Relaxed crystal structures

LuFeNi (Imma), relaxed in r2SCAN:
{"group": "Imma", "cell": {"a": 5.171, "b": 4.926, "c": 7.173}, "sites": [["Lu", "4e", 0, 0.25, 0.1272], ["Fe", "4b", 0, 0, 0.5], ["Ni", "4d", 0.25, 0.25, 0.75]]}

LuFeCo (Cmcm), relaxed in r2SCAN:
{"group": "Cmcm", "cell": {"a": 5.089, "b": 8.727, "c": 8.272}, "sites": [["Lu", "8f", 0, 0.3325, 0.0612], ["Co", "4a", 0, 0, 0], ["Co", "4c", 0, 0.8308, 0.25], ["Fe", "8g", 0.2481, 0.0823, 0.25]]}

FeCoNi (Imm2), relaxed in r2SCAN:
{"group": "Imm2", "cell": {"a": 2.458, "b": 3.572, "c": 7.547}, "sites": [["Ni", "2a", 0, 0, 0], ["Fe", "2a", 0, 0, 0.3322], ["Co", "2a", 0, 0, 0.6627]]}
